Relaxed point defects in Sc2SeO5 (P21/c)

Each is one defect in a periodic cell, named by the atoms that it adds and removes. Nearby atoms may have rearranged, and its site needn't be the most stable one. Unless it was free, the lattice is the bulk crystal's, which may come from another functional.

One O vacancy (O39Sc16Se8, charge +2), loosely relaxed in r2SCAN:
63
Lattice="7.8997 -5.2771 -0.018 7.8997 5.2771 -0.018 3.5145 0 10.3095" pbc="T T T"
Sc 6.31 2.731 -0.012
O 8.023 -1.379 0.323
O 8.11 3.906 0.322
O 13.478 -0.624 0.697
O 5.516 -0.887 0.955
O 11.063 3.293 1.051
Sc 15.541 0.116 1.511
Sc 7.375 0.224 1.549
Se 3.966 -0.66 1.707
Se 12.479 0.278 1.735
O 6.179 1.9 1.825
O 9.268 -3.751 1.866
O 9.167 1.378 1.902
O 13.785 1.518 1.928
O 12.516 -0.792 3.055
O 4.372 -1.279 3.258
O 15.371 -0.766 3.266
O 7.375 -0.748 3.319
Se 9.591 2.116 3.406
Se 9.65 -3.147 3.454
Sc 6.215 2.894 3.581
Sc 6.191 -2.347 3.706
O 10.456 -4.472 4.07
O 10.48 0.877 4.101
O 8.105 -3.378 4.184
O 8.083 1.916 4.24
O 5.535 1.328 4.801
O 13.481 1.336 4.83
Sc 12.004 -0.066 5.14
Sc 15.196 0.095 5.126
Sc 4.099 -0.104 5.164
Sc 7.28 0.153 5.153
O 13.729 -1.31 5.411
O 5.858 -1.317 5.481
O 11.164 -1.901 5.966
O 11.203 3.368 6.035
O 8.833 -0.762 6.189
O 8.847 4.471 6.185
Sc 13.083 -2.872 6.64
Sc 13.101 2.38 6.693
Se 9.651 -2.091 6.78
Se 9.681 3.164 6.829
O 4.018 0.736 7
O 11.914 0.729 6.986
O 14.908 1.197 7.07
O 6.995 1.275 7.111
O 13.066 -1.928 8.428
O 10.107 -1.486 8.351
O 10.112 3.811 8.373
O 13.101 3.325 8.454
Se 15.322 0.472 8.568
Sc 4.011 -0.319 8.708
Sc 11.891 -0.25 8.725
Se 7.418 0.637 8.652
O 16.139 1.757 9.313
O 13.815 0.626 9.411
O 5.872 0.653 9.426
O 8.057 1.993 9.439
O 11.236 -3.986 9.983
O 11.217 1.28 9.953
Sc 12.89 -2.829 10.182
Sc 9.805 -2.533 10.164
Sc 13.013 2.442 10.271

One Sc vacancy (O40Sc15Se8, charge -3), loosely relaxed in r2SCAN:
63
Lattice="7.8997 -5.2771 -0.018 7.8997 5.2771 -0.018 3.5145 0 10.3095" pbc="T T T"
Sc 6.338 -2.552 0.01
Sc 6.334 2.758 0.026
O 8.06 -1.32 0.344
O 8.067 3.958 0.282
O 5.474 -0.729 0.831
O 13.39 -0.685 0.766
O 11.049 -1.811 0.98
O 11.033 3.42 1.025
Se 11.91 -0.517 1.63
Sc 15.358 0.217 1.551
Sc 7.363 0.264 1.555
Se 3.986 -0.565 1.707
O 6.253 -3.373 1.843
O 9.245 -3.859 1.867
O 9.171 1.423 1.918
O 6.202 1.905 1.852
O 15.443 -0.923 3.041
O 12.379 -1.177 3.136
O 4.457 -1.239 3.204
O 7.37 -0.698 3.295
Se 9.664 -3.203 3.43
Se 9.661 2.002 3.476
Sc 6.288 -2.489 3.657
Sc 6.336 3.01 3.681
O 10.387 0.612 4.069
O 2.62 0.76 4.069
O 8.182 -3.3 4.219
O 8.163 1.89 4.325
O 13.132 1.508 4.724
O 5.572 1.281 4.821
Sc 4.129 -0.131 5.148
Sc 12.125 -0.126 5.112
Sc 7.257 0.108 5.133
O 13.624 -1.406 5.433
O 5.871 -1.31 5.504
O 11.102 -1.928 5.996
O 11.164 3.386 6.023
O 16.672 -0.763 6.249
O 8.779 -0.773 6.268
Sc 13.069 -2.87 6.638
Sc 13.049 2.382 6.621
Se 9.608 3.244 6.847
Se 9.631 -2.092 6.864
O 3.999 0.72 6.986
O 11.948 0.681 7.005
O 6.98 1.241 7.096
O 14.885 1.507 7.12
O 13.081 -1.923 8.443
O 10.125 -1.422 8.389
O 13.075 3.378 8.443
O 10.127 3.843 8.42
Se 15.315 0.632 8.475
Se 7.434 0.556 8.603
Sc 3.985 -0.266 8.739
Sc 11.937 -0.248 8.755
O 8.277 1.838 9.289
O 16.201 1.807 9.324
O 5.937 0.708 9.449
O 13.828 0.723 9.419
O 11.288 -3.944 9.927
O 11.259 1.313 9.963
Sc 12.997 -2.748 10.283
Sc 12.988 2.532 10.265

One Sc vacancy (O40Sc15Se8, charge -2, atomic moments summing to 0.8 μB), loosely relaxed in r2SCAN:
63
Lattice="7.8997 -5.2771 -0.018 7.8997 5.2771 -0.018 3.5145 0 10.3095" pbc="T T T"
Sc 6.329 2.772 0.029
O 8.064 -1.304 0.344
O 8.062 3.984 0.361
O 5.48 -0.689 0.845
O 13.414 -0.666 0.791
O 3.149 -1.847 1.037
O 11.068 -1.807 0.996
Sc 15.335 0.355 1.439
Se 11.927 -0.515 1.646
Sc 7.386 0.259 1.57
Se 3.978 -0.546 1.708
O 9.263 -3.862 1.83
O 6.214 -3.348 1.802
O 9.19 1.411 1.934
O 6.226 1.929 1.878
O 7.694 4.249 2.97
O 12.416 -1.178 3.148
O 4.442 -1.209 3.212
O 7.383 -0.73 3.305
Se 9.582 -3.234 3.428
Se 9.671 1.956 3.505
Sc 6.236 -2.475 3.644
Sc 6.253 2.881 3.714
O 8.059 -3.492 4.105
O 10.366 0.552 4.096
O 2.602 0.776 4.065
O 8.149 1.872 4.329
O 13.106 1.514 4.712
O 5.566 1.275 4.819
Sc 12.135 -0.13 5.119
Sc 7.272 0.074 5.149
Sc 4.103 -0.135 5.166
O 13.671 -1.424 5.405
O 5.852 -1.307 5.497
O 11.146 -1.937 6.003
O 11.16 3.392 6.047
O 8.777 -0.853 6.234
O 16.685 -0.729 6.254
Sc 13.047 2.384 6.626
Sc 13.09 -2.868 6.664
Se 9.672 -2.122 6.864
Se 9.603 3.271 6.866
O 4.013 0.733 6.999
O 11.954 0.682 7.003
O 6.996 1.226 7.091
O 14.886 1.529 7.112
O 13.092 -1.901 8.442
O 10.132 -1.409 8.378
O 10.124 3.864 8.446
Se 15.308 0.65 8.467
O 13.049 3.379 8.463
Se 7.432 0.566 8.614
Sc 3.991 -0.257 8.733
Sc 11.943 -0.222 8.758
O 16.211 1.816 9.313
O 8.271 1.852 9.3
O 5.927 0.723 9.446
O 13.829 0.74 9.426
O 11.27 -3.925 9.934
O 11.258 1.333 9.983
Sc 13.016 -2.716 10.274
Sc 9.826 -2.483 10.283
Sc 12.995 2.538 10.285

One Se vacancy (O40Sc16Se7, charge -4), loosely relaxed in r2SCAN:
63
Lattice="7.8997 -5.2771 -0.018 7.8997 5.2771 -0.018 3.5145 0 10.3095" pbc="T T T"
Sc 6.354 2.787 -0.007
O 8.051 3.972 0.321
O 8.085 -1.317 0.406
O 13.372 -0.665 0.776
O 5.479 -0.669 0.899
O 11.075 -1.907 1.034
O 11.098 3.327 1.013
Sc 7.381 0.275 1.544
Sc 15.292 0.26 1.495
Se 11.868 -0.541 1.607
Se 3.943 -0.608 1.688
O 6.203 -3.341 1.797
O 9.249 -3.898 1.853
O 6.23 1.962 1.862
O 9.167 1.408 1.973
O 12.367 -1.168 3.137
O 4.396 -1.252 3.215
O 15.323 -0.717 3.232
O 7.378 -0.687 3.326
Se 9.689 -3.22 3.391
Se 9.623 2.005 3.517
Sc 6.21 -2.417 3.584
Sc 6.255 2.947 3.642
O 8.154 -3.34 4.128
O 2.564 0.715 4.06
O 10.321 0.638 4.2
O 8.112 1.926 4.346
O 13.414 1.309 4.661
O 5.549 1.291 4.803
Sc 4.118 -0.152 5.18
Sc 12.004 -0.233 5.189
Sc 7.25 0.066 5.223
Sc 15.2 0.224 5.215
O 5.808 -1.33 5.439
O 13.857 -1.313 5.467
O 11.301 -1.965 5.797
O 11.169 3.285 5.942
O 8.897 4.466 6.125
Sc 12.89 -2.822 6.591
O 8.412 -1.018 6.573
O 15.139 1.531 6.673
Sc 13.357 2.285 6.7
Se 9.7 3.18 6.821
O 4.026 0.634 7.003
O 12.068 0.708 6.978
O 6.961 1.248 7.095
Se 9.175 -2.322 7.396
O 10.165 3.85 8.347
O 13.078 -2.011 8.438
O 10.264 -1.342 8.383
O 13.106 3.371 8.426
Se 7.456 0.609 8.606
Sc 4.061 -0.288 8.787
Sc 12.107 -0.203 8.776
O 8.348 -2.689 8.899
O 8.241 1.946 9.272
O 5.958 0.693 9.492
O 13.693 0.653 9.59
O 11.255 -3.939 9.93
O 11.162 1.314 9.966
Sc 13.091 2.351 10.193
Sc 12.999 -2.744 10.255
Sc 9.865 -2.433 10.258

One Se vacancy (O40Sc16Se7, charge -3, atomic moments summing to 0.9 μB), loosely relaxed in r2SCAN:
63
Lattice="7.8997 -5.2771 -0.018 7.8997 5.2771 -0.018 3.5145 0 10.3095" pbc="T T T"
Sc 6.338 2.776 0.001
O 8.031 3.977 0.332
O 8.055 -1.331 0.387
O 13.364 -0.674 0.788
O 5.462 -0.691 0.874
O 11.119 3.282 1
O 11.052 -1.895 1.056
Sc 7.363 0.255 1.531
Sc 15.274 0.262 1.494
Se 11.863 -0.539 1.623
Se 3.939 -0.64 1.686
O 6.187 -3.338 1.798
O 9.222 -3.89 1.873
O 6.205 1.935 1.861
O 9.155 1.391 1.966
O 4.401 -1.27 3.219
O 12.371 -1.155 3.157
O 15.316 -0.738 3.244
O 7.372 -0.705 3.327
Se 9.677 -3.221 3.404
Se 9.615 2.019 3.494
Sc 6.228 -2.412 3.593
Sc 6.224 2.9 3.628
O 2.568 0.722 4.066
O 8.151 -3.364 4.169
O 10.389 0.694 4.173
O 8.112 1.907 4.338
O 5.544 1.293 4.807
O 13.516 1.308 4.773
Sc 15.239 0.116 5.136
Sc 12.018 -0.221 5.201
Sc 4.115 -0.139 5.183
Sc 7.255 0.067 5.221
O 5.805 -1.328 5.458
O 13.874 -1.329 5.465
O 11.323 -1.917 5.869
O 11.184 3.299 5.983
O 8.907 4.479 6.141
O 8.515 -0.98 6.498
Sc 12.928 -2.83 6.623
O 15.097 1.553 6.693
Sc 13.214 2.353 6.738
Se 9.699 3.184 6.844
O 4.014 0.654 7.008
O 12.019 0.743 6.986
O 6.953 1.23 7.1
Se 9.342 -2.262 7.275
O 10.28 -1.32 8.394
O 13.088 3.393 8.443
O 10.148 3.849 8.364
O 13.094 -2.002 8.455
Se 7.44 0.601 8.619
O 8.402 -2.777 8.66
Sc 4.038 -0.266 8.798
Sc 12.123 -0.193 8.781
O 8.233 1.936 9.273
O 5.943 0.697 9.5
O 13.703 0.708 9.536
O 11.233 -3.941 9.938
O 11.162 1.308 9.974
Sc 9.836 -2.458 10.22
Sc 13.06 2.365 10.22
Sc 12.988 -2.743 10.271

One interstitial O atom (O41Sc16Se8, charge -2), loosely relaxed in r2SCAN:
65
Lattice="7.8997 -5.2771 -0.018 7.8997 5.2771 -0.018 3.5145 0 10.3095" pbc="T T T"
Sc 6.331 -2.543 0.038
Sc 9.462 2.605 0.016
O 8.003 -1.322 0.33
O 7.971 3.958 0.308
O 13.312 -0.805 0.874
O 5.523 -0.718 0.929
O 3.083 -1.651 1.043
O 10.732 -1.523 1.249
Sc 15.254 0.206 1.504
Sc 7.472 0.237 1.6
Se 4.034 -0.466 1.754
Se 11.887 -0.457 1.799
O 9.208 -3.882 1.854
O 6.193 -3.397 1.898
O 6.209 1.857 1.888
O 9.278 1.456 1.994
O 12.327 -1.251 3.281
O 4.43 -1.234 3.253
O 15.265 -0.764 3.295
Se 9.635 -3.205 3.376
O 7.427 -0.743 3.377
Se 9.679 2.073 3.541
Sc 6.235 -2.404 3.646
Sc 6.207 2.846 3.653
O 2.632 0.795 4.028
O 8.142 -3.421 4.235
O 10.485 0.752 4.201
O 8.142 1.895 4.308
O 13.468 1.307 4.827
O 5.6 1.293 4.92
Sc 15.177 0.079 5.145
Sc 12.075 -0.177 5.234
Sc 4.122 -0.097 5.177
Sc 7.318 0.1 5.234
O 5.863 -1.319 5.533
O 13.791 -1.361 5.551
O 11.182 -1.95 6.016
O 11.226 3.376 6.053
O 8.9 4.531 6.106
O 8.784 -0.948 6.221
Sc 13.098 2.4 6.729
Se 9.695 -2.227 6.829
Se 9.669 3.204 6.824
Sc 13.178 -3.02 6.92
O 3.833 0.764 6.936
O 11.922 0.754 7.002
O 14.909 1.242 7.089
O 7.284 1.436 7.075
O 13.009 -1.694 8.424
O 10.102 -1.598 8.373
O 10.006 3.889 8.365
O 13.035 3.388 8.468
Se 15.266 0.548 8.639
Sc 3.961 -0.187 8.747
Se 7.673 0.83 8.701
O 9.405 1.192 8.655
Sc 11.684 -0.163 8.782
O 5.592 0.995 8.876
O 16.139 1.803 9.343
O 13.769 0.79 9.431
O 7.523 2.164 9.832
O 11.191 -3.974 10.007
Sc 13.131 -2.728 10.159
O 11.381 1.346 10.153
Sc 9.735 2.616 10.236

One interstitial O atom (O41Sc16Se8, charge -1, atomic moments summing to 0.8 μB), loosely relaxed in r2SCAN:
65
Lattice="7.8997 -5.2771 -0.018 7.8997 5.2771 -0.018 3.5145 0 10.3095" pbc="T T T"
Sc 6.35 -2.567 0.013
Sc 9.462 2.546 0.005
O 8.017 -1.332 0.324
O 7.982 3.932 0.309
O 5.501 -0.761 0.917
O 13.326 -0.787 0.87
O 3.117 -1.827 1.088
O 10.718 -1.478 1.282
Sc 15.297 0.216 1.501
Sc 7.438 0.226 1.571
Se 3.996 -0.554 1.732
Se 11.897 -0.409 1.783
O 9.222 -3.858 1.9
O 6.229 -3.399 1.876
O 6.188 1.863 1.851
O 9.207 1.45 1.978
O 4.431 -1.233 3.261
O 12.341 -1.197 3.263
O 15.296 -0.753 3.283
Se 9.65 -3.188 3.425
O 7.411 -0.724 3.364
Se 9.638 2.106 3.501
Sc 6.235 -2.399 3.624
Sc 6.209 2.872 3.603
O 2.615 0.801 4.094
O 10.472 0.804 4.163
O 8.141 -3.387 4.263
O 8.124 1.92 4.318
O 13.465 1.324 4.809
O 5.585 1.319 4.863
Sc 15.185 0.105 5.124
Sc 4.141 -0.103 5.183
Sc 12.039 -0.113 5.18
Sc 7.301 0.111 5.203
O 5.867 -1.312 5.525
O 13.767 -1.319 5.495
O 11.17 -1.929 5.982
O 11.213 3.374 6.035
O 16.788 -0.736 6.119
O 8.805 -0.864 6.222
Sc 13.081 -2.865 6.72
Sc 13.106 2.388 6.712
Se 9.67 -2.175 6.817
Se 9.671 3.21 6.81
O 3.997 0.746 7.002
O 11.925 0.733 6.999
O 14.908 1.232 7.072
O 7.075 1.414 7.159
O 13.011 -1.845 8.433
O 10.126 -1.589 8.358
O 10.053 3.848 8.363
O 13.047 3.34 8.46
Se 15.294 0.525 8.607
O 9.288 1.112 8.686
Sc 4 -0.25 8.772
Sc 11.766 -0.218 8.771
Se 7.535 0.983 8.77
O 16.168 1.779 9.309
O 5.785 0.687 9.391
O 13.791 0.732 9.414
O 7.512 2.393 9.747
O 11.273 -3.976 9.987
O 11.348 1.321 10.087
Sc 13.133 -2.707 10.262
Sc 9.751 2.656 10.258

One interstitial Sc atom (O40Sc17Se8, charge +3), loosely relaxed in r2SCAN:
65
Lattice="7.8997 -5.2771 -0.018 7.8997 5.2771 -0.018 3.5145 0 10.3095" pbc="T T T"
O 8.09 3.973 0.311
O 8.197 -1.254 0.505
O 5.322 -0.829 0.748
O 13.496 -0.583 0.775
O 10.951 -1.366 1.078
O 10.983 3.095 1.144
Sc 6.939 0.379 1.334
Sc 15.458 0.268 1.54
Se 3.84 -0.781 1.684
Se 12.12 -0.248 1.711
O 6.296 -3.403 1.837
O 9.037 1.163 1.829
O 6.063 2.049 1.764
O 9.234 -3.382 2.062
Sc 9.215 -1.023 2.263
O 4.48 -1.309 3.185
O 12.438 -1.115 3.153
O 7.464 -0.747 3.184
O 15.345 -0.725 3.275
Se 9.602 1.839 3.348
Sc 6.22 -2.478 3.613
Sc 6.232 2.91 3.592
Se 9.767 -3.356 3.73
O 10.265 0.316 3.84
O 2.491 0.407 3.989
O 8.149 1.857 4.23
O 8.204 -3.397 4.437
O 5.569 1.283 4.768
O 13.433 1.282 4.764
Sc 4.173 -0.207 5.147
Sc 12.031 -0.169 5.146
Sc 7.279 0.106 5.198
Sc 15.191 0.059 5.155
O 5.911 -1.361 5.446
O 13.727 -1.355 5.439
O 11.159 -1.954 6.03
O 11.199 3.285 5.954
O 8.861 -0.752 6.247
O 8.838 4.422 6.157
Sc 13.078 -2.922 6.638
Sc 13.118 2.356 6.668
Se 9.705 3.161 6.823
Se 9.663 -2.072 6.91
O 4.044 0.681 6.952
O 11.92 0.702 6.957
O 14.913 1.2 7.045
O 7.001 1.227 7.061
O 10.165 3.902 8.319
O 13.093 -1.913 8.409
O 10.173 -1.431 8.438
O 13.079 3.337 8.421
Se 15.334 0.526 8.569
Se 7.53 0.649 8.599
Sc 4.069 -0.246 8.735
Sc 11.931 -0.226 8.705
O 16.21 1.794 9.253
O 8.096 2.079 9.305
O 6.006 0.635 9.431
O 13.799 0.729 9.363
O 11.097 1.315 9.899
O 11.447 -3.905 10.001
Sc 13.205 -2.774 10.142
Sc 12.935 2.476 10.218
Sc 9.799 2.914 10.199
Sc 9.882 -2.616 10.283

One interstitial Sc atom (O40Sc17Se8, charge +2, atomic moments summing to 0.8 μB), relaxed in r2SCAN:
65
Lattice="7.8997 -5.2771 -0.018 7.8997 5.2771 -0.018 3.5145 0 10.3095" pbc="T T T"
O 8.102 4.014 0.321
O 8.152 -1.264 0.453
O 5.346 -0.783 0.776
O 13.453 -0.581 0.766
O 10.917 -1.347 1.045
O 10.987 3.183 1.118
Sc 7.046 0.365 1.351
Sc 15.588 0.391 1.582
Se 3.85 -0.705 1.678
Se 12.088 -0.274 1.718
O 6.282 -3.391 1.82
O 9.209 -3.353 1.843
O 9.084 1.145 1.822
O 6.099 2.026 1.76
Sc 9.182 -1.378 2.281
O 4.446 -1.266 3.188
O 12.407 -1.18 3.153
O 7.454 -0.785 3.18
O 15.325 -0.738 3.256
Se 9.635 1.742 3.347
Sc 6.162 -2.477 3.594
Sc 6.238 2.898 3.567
O 10.23 0.212 3.882
O 2.549 0.529 3.993
Se 9.751 -3.253 4.246
O 8.162 1.824 4.214
O 8.04 -3.454 4.289
O 13.375 1.273 4.747
O 5.603 1.273 4.774
Sc 4.185 -0.186 5.141
Sc 12.012 -0.183 5.148
Sc 15.15 0.047 5.124
Sc 7.295 0.075 5.168
O 5.897 -1.37 5.437
O 13.732 -1.365 5.43
O 11.192 3.311 5.962
O 8.855 4.489 6.14
O 11.251 -1.9 6.17
O 8.84 -0.898 6.202
Sc 13.135 -2.919 6.661
Sc 13.1 2.355 6.667
Se 9.688 3.198 6.808
O 4.057 0.701 6.945
Se 9.718 -2.106 6.977
O 11.908 0.717 6.96
O 7.057 1.202 7.049
O 14.908 1.213 7.018
O 10.142 3.909 8.318
O 13.129 -1.885 8.398
O 13.064 3.335 8.415
O 10.137 -1.352 8.472
Se 7.549 0.625 8.602
Se 15.339 0.562 8.556
Sc 4.047 -0.252 8.722
Sc 11.959 -0.228 8.718
O 8.296 -3.419 9.228
O 13.813 0.761 9.35
O 8.133 2.043 9.307
O 6.003 0.625 9.392
O 11.378 -3.908 9.908
O 11.139 1.345 9.905
Sc 13.168 -2.827 10.148
Sc 12.938 2.501 10.236
Sc 9.816 2.928 10.235
Sc 9.871 -2.589 10.289

One interstitial Se atom (O40Sc16Se9, charge +6), loosely relaxed in r2SCAN:
65
Lattice="7.8997 -5.2771 -0.018 7.8997 5.2771 -0.018 3.5145 0 10.3095" pbc="T T T"
O 8.14 -1.218 0.252
O 11.626 -1.962 0.561
O 8.634 4.224 0.605
O 3.456 -1.56 0.795
O 13.771 -0.722 0.854
O 5.707 -0.568 1.046
Se 12.158 -0.612 1.528
Se 7.869 2.968 1.467
Sc 7.537 -4.627 1.652
Se 4.122 -0.36 1.743
Sc 7.566 0.017 1.668
O 9.415 -3.582 1.85
O 6.065 -3.33 1.776
O 6.417 2.026 1.868
O 9.153 1.87 1.998
O 7.669 3.993 2.858
O 12.348 -1.295 3.081
O 4.304 -1.203 3.221
O 7.44 -0.911 3.348
Se 9.54 -3.172 3.517
Sc 6.037 -2.438 3.598
O 7.897 -3.78 3.828
Sc 6.064 2.787 3.834
O 10.439 0.723 3.949
Se 9.674 2.175 3.856
O 10.404 -4.461 4.103
O 8.119 1.828 4.437
O 5.486 1.227 4.813
O 13.375 1.264 4.806
Sc 11.944 -0.168 5.137
Sc 4.001 -0.155 5.177
Sc 7.25 -0.057 5.195
Sc 15.102 0.211 5.344
O 5.728 -1.383 5.446
O 13.784 -1.33 5.432
O 11.234 -1.962 6.051
O 8.797 -1.031 6.114
O 11.037 3.333 6.066
O 16.675 -0.731 6.237
Sc 12.941 2.384 6.637
Sc 13.076 -2.978 6.711
Se 9.709 -2.24 6.828
O 11.797 0.711 6.934
Se 9.53 3.193 6.899
O 3.926 0.724 7.02
O 6.935 1.058 7.021
O 14.806 1.255 7.094
O 13.054 3.495 8.339
O 13.133 -1.88 8.378
O 10.06 -1.518 8.362
Se 7.214 0.192 8.464
O 9.958 3.813 8.483
Sc 11.874 -0.376 8.598
Se 15.22 0.545 8.607
Sc 3.894 -0.169 8.747
O 8.411 1.212 9.111
O 5.837 0.734 9.349
O 13.655 0.663 9.356
O 15.814 1.931 9.4
O 11.24 -3.875 10.035
Sc 13.618 2.667 9.971
Sc 9.156 2.684 10.056
Sc 13.091 -2.711 10.217
Sc 9.716 -2.449 10.28
O 11.321 2.009 10.274

One interstitial Se atom (O40Sc16Se9, charge +4), loosely relaxed in r2SCAN:
65
Lattice="7.8997 -5.2771 -0.018 7.8997 5.2771 -0.018 3.5145 0 10.3095" pbc="T T T"
Sc 9.524 2.444 0.061
O 7.967 -1.25 0.321
O 8.223 4.029 0.272
O 13.5 -0.644 0.826
O 11.256 -1.944 0.941
Se 4.396 1.496 0.949
O 5.137 -0.511 0.982
O 11.319 2.781 1.079
Sc 7.398 0.208 1.536
Se 11.997 -0.51 1.637
Sc 15.374 0.345 1.568
O 5.893 1.964 1.737
O 6.249 -3.31 1.823
O 9.229 -3.725 1.876
Se 3.64 -1.044 1.895
O 9.002 1.521 1.935
O 12.369 -1.154 3.16
O 7.35 -0.684 3.261
O 15.324 -0.738 3.257
Se 9.684 -3.14 3.44
O 4.349 -1.463 3.352
Se 9.588 2.073 3.487
Sc 6.281 -2.413 3.619
Sc 6.232 2.963 3.74
O 10.413 0.726 4.021
O 2.671 0.813 3.983
O 8.175 -3.37 4.245
O 8.099 1.935 4.339
O 5.57 1.345 4.831
O 13.483 1.328 4.805
Sc 12.001 -0.069 5.14
Sc 15.242 0.137 5.11
Sc 4.132 -0.082 5.165
Sc 7.299 0.095 5.15
O 5.864 -1.313 5.448
O 13.778 -1.302 5.459
O 11.221 -1.848 6.046
O 11.248 3.366 6.017
O 8.916 4.502 6.122
O 8.811 -0.838 6.184
Sc 13.169 2.386 6.58
Sc 13.071 -2.857 6.685
Se 9.723 3.2 6.769
Se 9.698 -2.092 6.851
O 3.936 0.805 6.978
O 11.912 0.82 6.954
O 14.946 1.24 6.99
O 6.753 0.846 7.202
O 10.18 3.896 8.319
O 13.064 -1.868 8.449
O 5.604 -1.491 8.354
O 10.084 -1.388 8.386
Se 6.882 -0.205 8.513
Se 15.326 0.571 8.517
Sc 11.857 -0.197 8.669
Sc 3.898 -0.052 8.736
O 8.29 -3.429 9.176
O 13.776 0.828 9.272
O 5.897 0.643 9.652
O 8.394 1.765 9.694
O 11.204 -3.87 9.943
O 11.295 1.404 9.965
Sc 10.069 2.984 10.137
Sc 12.889 -2.67 10.253
Sc 9.733 -2.5 10.288

One interstitial Se atom (O40Sc16Se9, charge +5, atomic moments summing to 0.8 μB), loosely relaxed in r2SCAN:
65
Lattice="7.8997 -5.2771 -0.018 7.8997 5.2771 -0.018 3.5145 0 10.3095" pbc="T T T"
O 8.139 -1.213 0.273
O 11.598 -1.958 0.561
O 8.766 4.232 0.633
O 3.543 -1.844 0.816
O 13.714 -0.657 0.859
O 5.666 -0.611 1.003
Se 7.775 3.051 1.438
Se 12.106 -0.591 1.513
Sc 7.506 0.085 1.634
Sc 7.552 -4.607 1.668
Se 4.071 -0.505 1.684
O 6.108 -3.305 1.787
O 9.435 -3.563 1.86
O 6.268 1.892 1.902
O 9.052 1.923 2.043
O 7.601 4.067 2.918
O 12.291 -1.267 3.07
O 4.308 -1.223 3.218
O 7.424 -0.856 3.339
Se 9.565 -3.16 3.524
Sc 6.069 -2.418 3.602
O 7.92 -3.732 3.845
Se 9.604 2.221 3.839
Sc 6.004 2.763 3.776
O 10.404 0.786 3.968
O 10.391 -4.474 4.115
O 8.06 1.872 4.455
O 5.452 1.237 4.837
O 13.39 1.258 4.783
Sc 11.926 -0.139 5.128
Sc 4 -0.155 5.193
Sc 7.234 -0.017 5.183
Sc 15.11 0.132 5.261
O 5.734 -1.375 5.448
O 13.733 -1.339 5.402
O 11.194 -1.947 6.01
O 8.778 -0.959 6.147
O 11.07 3.35 6.115
O 16.66 -0.789 6.26
Sc 12.986 2.375 6.638
Sc 13.045 -2.94 6.706
Se 9.695 -2.176 6.846
O 11.821 0.72 6.942
Se 9.571 3.174 6.95
O 3.925 0.731 7.043
O 6.916 1.094 7.026
O 14.839 1.212 7.016
O 13.091 -1.852 8.38
O 10.096 -1.455 8.367
O 13.077 3.474 8.353
Se 7.245 0.228 8.457
Se 15.314 0.503 8.519
O 9.991 3.8 8.534
Sc 11.892 -0.279 8.671
Sc 3.928 -0.179 8.769
O 8.44 1.252 9.095
O 16.037 1.843 9.23
O 13.777 0.663 9.327
O 5.874 0.737 9.373
O 11.274 -3.885 10.042
Sc 13.511 2.599 10.006
Sc 13.082 -2.688 10.21
O 11.393 1.812 10.242
Sc 9.196 2.645 10.16
Sc 9.736 -2.468 10.263

One interstitial Se atom (O40Sc16Se9, charge +3, atomic moments summing to 0.8 μB), loosely relaxed in r2SCAN:
65
Lattice="7.8997 -5.2771 -0.018 7.8997 5.2771 -0.018 3.5145 0 10.3095" pbc="T T T"
Sc 9.445 2.425 0.062
O 8.002 -1.311 0.25
O 8.134 3.967 0.232
O 5.411 -0.817 0.926
O 13.48 -0.72 0.858
O 10.863 -1.306 1.025
O 11.227 2.866 0.989
Sc 7.399 0.117 1.487
Sc 15.405 0.293 1.532
Se 4.374 1.814 1.559
Se 3.841 -0.946 1.67
Se 12.024 -0.291 1.72
O 6.262 -3.412 1.822
O 9.299 -3.72 1.865
O 9.015 1.472 1.915
O 6.108 1.898 1.888
O 4.336 -1.355 3.246
O 12.411 -1.157 3.18
O 7.377 -0.732 3.258
O 15.4 -0.727 3.28
Se 9.652 -3.065 3.436
Se 9.632 2.05 3.441
Sc 6.221 -2.41 3.564
Sc 6.332 2.982 3.778
O 10.561 -4.349 4.029
O 10.472 0.712 3.978
O 8.137 -3.348 4.204
O 8.168 1.905 4.352
O 5.599 1.34 4.828
O 13.481 1.325 4.789
Sc 4.127 -0.077 5.118
Sc 12.031 -0.11 5.122
Sc 7.309 0.058 5.127
Sc 15.264 0.178 5.11
O 5.839 -1.324 5.415
O 13.832 -1.293 5.494
O 11.261 -1.879 6.042
O 11.236 3.371 5.992
O 8.841 -0.899 6.121
O 8.925 4.525 6.125
Sc 13.156 2.377 6.569
Sc 13.107 -2.893 6.681
Se 9.699 3.176 6.72
Se 9.72 -2.151 6.804
O 11.895 0.807 6.924
O 3.954 0.78 6.961
O 14.973 1.283 6.98
O 6.813 0.821 7.207
O 5.596 -1.505 8.31
O 10.077 -1.453 8.341
O 10.125 3.798 8.304
O 13.108 -1.862 8.413
Se 6.859 -0.221 8.547
Se 15.264 0.523 8.497
Sc 11.845 -0.235 8.645
Sc 3.842 -0.086 8.729
O 13.703 0.894 9.175
O 16.211 1.696 9.207
O 5.763 0.622 9.548
O 11.196 1.338 9.936
O 11.259 -3.908 9.954
Sc 9.942 2.896 10.14
Sc 13.018 -2.642 10.243
O 8.02 1.952 10.185
Sc 9.775 -2.566 10.265
